Relaxed structures: Pm-3m MgAg(110) on P63mc GaN(11-20)

6 cells of MgAg(110) on 3 of GaN(11-20), with [1-11] along [1-100]; the film is strained by −3.1% and −3.4% in the plane and +2.1% along its normal. The learned potential PET-MAD placed the film on the substrate, for up to three pairs of terminations. DFT then relaxed up to 6 Å on each side of the interface, with the rest of the substrate held and the rest of the film rigid, and the same atoms of each slab alone.

The interface (30 Ag, 72 Ga, 30 Mg and 72 N atoms), relaxed in r2SCAN+rVV10:
204
Lattice="0 5.512 0 -15.5482 0 0 0 0 43.2" pbc="T T F"
N -12.298 0.934 6.845
N -7.115 0.934 6.845
N -1.933 0.934 6.845
N -14.89 4.575 6.845
N -9.708 4.575 6.845
N -4.525 4.575 6.845
Ga -10.491 0.725 7.073
Ga -5.309 0.725 7.073
Ga -0.126 0.725 7.073
Ga -13.083 4.783 7.071
Ga -7.901 4.783 7.071
Ga -2.718 4.783 7.071
N -14.906 1.835 8.432
N -9.723 1.835 8.432
N -4.54 1.835 8.432
Ga -12.957 1.857 8.393
Ga -7.774 1.857 8.393
Ga -2.591 1.857 8.393
N -12.315 3.675 8.432
Ga -10.367 3.653 8.393
N -7.133 3.675 8.432
Ga -5.184 3.653 8.393
N -1.95 3.675 8.432
Ga -0.002 3.653 8.393
N -12.325 0.927 10.021
Ga -10.371 0.911 10.049
N -7.143 0.927 10.021
Ga -5.188 0.911 10.049
N -1.96 0.927 10.021
Ga -0.005 0.911 10.049
N -14.917 4.583 10.021
Ga -12.962 4.6 10.049
N -9.734 4.583 10.021
Ga -7.779 4.6 10.049
N -4.551 4.583 10.021
Ga -2.597 4.6 10.049
N -14.909 1.837 11.616
Ga -12.957 1.837 11.616
N -9.727 1.837 11.616
Ga -7.774 1.837 11.616
N -4.544 1.837 11.616
Ga -2.592 1.837 11.616
N -12.318 3.675 11.616
Ga -10.366 3.675 11.616
N -7.135 3.675 11.616
Ga -5.183 3.675 11.616
N -1.953 3.675 11.616
Ga 0 3.675 11.616
N -12.318 0.919 13.207
Ga -10.366 0.919 13.207
N -7.135 0.919 13.207
Ga -5.183 0.919 13.207
N -1.953 0.919 13.207
Ga 0 0.919 13.207
N -14.909 4.593 13.207
Ga -12.957 4.593 13.207
N -9.727 4.593 13.207
Ga -7.774 4.593 13.207
N -4.544 4.593 13.207
Ga -2.592 4.593 13.207
N -14.909 1.837 14.798
Ga -12.957 1.837 14.798
N -9.727 1.837 14.798
Ga -7.774 1.837 14.798
N -4.544 1.837 14.798
Ga -2.592 1.837 14.798
N -12.318 3.675 14.798
Ga -10.366 3.675 14.798
N -7.135 3.675 14.798
Ga -5.183 3.675 14.798
N -1.953 3.675 14.798
Ga 0 3.675 14.798
N -12.318 0.919 16.389
Ga -10.366 0.919 16.389
N -7.135 0.919 16.389
Ga -5.183 0.919 16.389
N -1.953 0.919 16.389
Ga 0 0.919 16.389
N -14.909 4.593 16.389
Ga -12.957 4.593 16.389
N -9.727 4.593 16.389
Ga -7.774 4.593 16.389
N -4.544 4.593 16.389
Ga -2.592 4.593 16.389
N -14.909 1.837 17.98
Ga -12.957 1.837 17.98
N -9.727 1.837 17.98
Ga -7.774 1.837 17.98
N -4.544 1.837 17.98
Ga -2.592 1.837 17.98
N -12.318 3.675 17.98
Ga -10.366 3.675 17.98
N -7.135 3.675 17.98
Ga -5.183 3.675 17.98
N -1.953 3.675 17.98
Ga 0 3.675 17.98
N -12.321 0.918 19.572
Ga -10.369 0.915 19.562
N -7.137 0.916 19.566
Ga -5.187 0.918 19.561
N -1.949 0.92 19.568
Ga 0.001 0.917 19.57
N -14.909 4.593 19.573
Ga -12.958 4.594 19.569
N -9.73 4.592 19.569
Ga -7.777 4.595 19.562
N -4.543 4.598 19.564
Ga -2.593 4.599 19.561
N -9.729 1.833 21.139
N -4.54 1.846 21.129
N -7.136 3.669 21.131
N -1.947 3.68 21.139
N -14.908 1.835 21.158
Ga -12.96 1.841 21.163
Ga -7.778 1.839 21.156
Ga -2.593 1.849 21.15
N -12.32 3.675 21.155
Ga -10.37 3.664 21.153
Ga -5.187 3.675 21.152
Ga 0 3.67 21.163
Ga -10.363 0.907 22.727
N -7.132 0.902 22.739
Ga -5.188 0.928 22.718
N -1.938 0.924 22.747
N -9.722 4.588 22.747
Ga -7.771 4.585 22.727
N -4.533 4.617 22.732
Ga -2.592 4.609 22.72
Ga -15.54 0.913 22.757
N -12.312 0.915 22.759
N -14.899 4.591 22.764
Ga -12.952 4.595 22.755
N -4.525 1.874 24.234
N -7.104 3.647 24.241
N -14.884 1.821 24.321
N -9.701 1.818 24.271
Ga -7.76 1.84 24.33
Ga -12.953 1.868 24.33
Ga -2.611 1.896 24.288
Ga -10.364 3.617 24.303
Ga -0.005 3.635 24.328
N -12.298 3.683 24.315
Ga -5.175 3.683 24.316
N -1.927 3.69 24.266
Mg -10.033 0.815 26.001
Mg -4.93 1.117 26.048
Mg -2.305 4.675 25.999
Mg -7.424 4.416 26.062
Mg -15.227 0.97 26.153
Mg -12.624 4.521 26.153
Ag -7.464 1.492 26.948
Ag -2.265 1.864 26.906
Ag -9.933 3.61 26.917
Ag -4.795 4.042 26.936
Ag -12.538 1.729 26.961
Ag -15.213 3.765 26.964
Ag -13.888 5.504 28.933
Ag -6.126 0.003 29.051
Mg -3.555 0.789 29.102
Mg -6.114 2.758 29.133
Mg -8.685 4.698 29.115
Mg -0.96 4.689 29.146
Mg -11.27 0.813 29.155
Ag -0.865 1.917 29.213
Ag -8.813 1.952 29.227
Mg -13.888 2.746 29.191
Ag -3.411 3.531 29.193
Ag -11.368 3.586 29.21
Mg -15.187 0.912 31.519
Mg -7.413 0.912 31.519
Ag -12.596 1.831 31.519
Ag -4.822 1.831 31.519
Mg -10.004 2.75 31.519
Mg -2.23 2.75 31.519
Ag -15.187 3.668 31.519
Ag -7.413 3.668 31.519
Mg -12.596 4.587 31.519
Mg -4.822 4.587 31.519
Ag -10.004 5.506 31.519
Ag -2.23 5.506 31.519
Mg -11.298 0.914 33.813
Mg -3.524 0.914 33.813
Mg -13.889 2.751 33.813
Mg -6.115 2.751 33.813
Mg -8.706 4.589 33.813
Mg -0.932 4.589 33.813
Ag -8.709 1.833 33.939
Ag -0.935 1.833 33.939
Ag -11.301 3.671 33.939
Ag -3.527 3.671 33.939
Ag -13.892 5.508 33.939
Ag -6.118 5.508 33.939
Ag -9.998 0.002 36.077
Ag -2.223 0.002 36.077
Ag -12.589 1.839 36.077
Ag -4.815 1.839 36.077
Ag -15.18 3.676 36.077
Ag -7.406 3.676 36.077
Mg -15.182 0.921 36.397
Mg -7.408 0.921 36.397
Mg -9.999 2.758 36.397
Mg -2.225 2.758 36.397
Mg -12.591 4.596 36.397
Mg -4.817 4.596 36.397

The strained slab of Pm-3m MgAg(110) alone (30 Ag and 30 Mg atoms), relaxed in r2SCAN+rVV10:
60
Lattice="0 5.512 0 -15.5482 0 0 0 0 23.04" pbc="T T F"
Mg -15.181 0.91 6.643
Mg -7.404 0.916 6.642
Mg -9.998 2.749 6.642
Mg -4.818 4.589 6.643
Mg -2.223 2.762 6.658
Mg -12.585 4.59 6.653
Ag -2.227 0.006 6.953
Ag -12.587 1.832 6.958
Ag -4.811 1.832 6.957
Ag -15.172 3.666 6.961
Ag -7.408 3.669 6.96
Ag -9.993 5.504 6.961
Ag -8.706 1.831 9.09
Ag -0.932 1.826 9.091
Ag -11.294 3.664 9.096
Ag -3.527 3.663 9.101
Ag -13.895 5.502 9.093
Ag -6.114 5.501 9.088
Mg -11.298 0.905 9.223
Mg -3.522 0.907 9.223
Mg -13.886 2.744 9.223
Mg -6.117 2.742 9.222
Mg -8.704 4.587 9.225
Mg -0.936 4.58 9.218
Mg -15.186 0.907 11.521
Mg -7.412 0.907 11.521
Ag -12.595 1.826 11.521
Ag -4.82 1.826 11.521
Mg -10.003 2.745 11.521
Mg -2.229 2.745 11.521
Ag -15.186 3.663 11.521
Ag -7.412 3.663 11.521
Mg -12.595 4.582 11.521
Mg -4.82 4.582 11.521
Ag -10.003 5.501 11.521
Ag -2.229 5.501 11.521
Mg -11.296 0.909 13.815
Mg -3.522 0.909 13.815
Mg -13.888 2.746 13.815
Mg -6.114 2.746 13.815
Mg -8.705 4.584 13.815
Mg -0.931 4.584 13.815
Ag -8.708 1.828 13.941
Ag -0.934 1.828 13.941
Ag -11.299 3.666 13.941
Ag -3.525 3.666 13.941
Ag -13.891 5.503 13.941
Ag -6.117 5.503 13.941
Ag -12.588 1.834 16.079
Ag -4.813 1.834 16.079
Ag -15.179 3.671 16.079
Ag -7.405 3.671 16.079
Ag -9.996 5.509 16.079
Ag -2.222 5.509 16.079
Mg -15.181 0.916 16.398
Mg -7.407 0.916 16.398
Mg -9.998 2.753 16.398
Mg -2.224 2.753 16.398
Mg -12.589 4.59 16.398
Mg -4.815 4.59 16.398
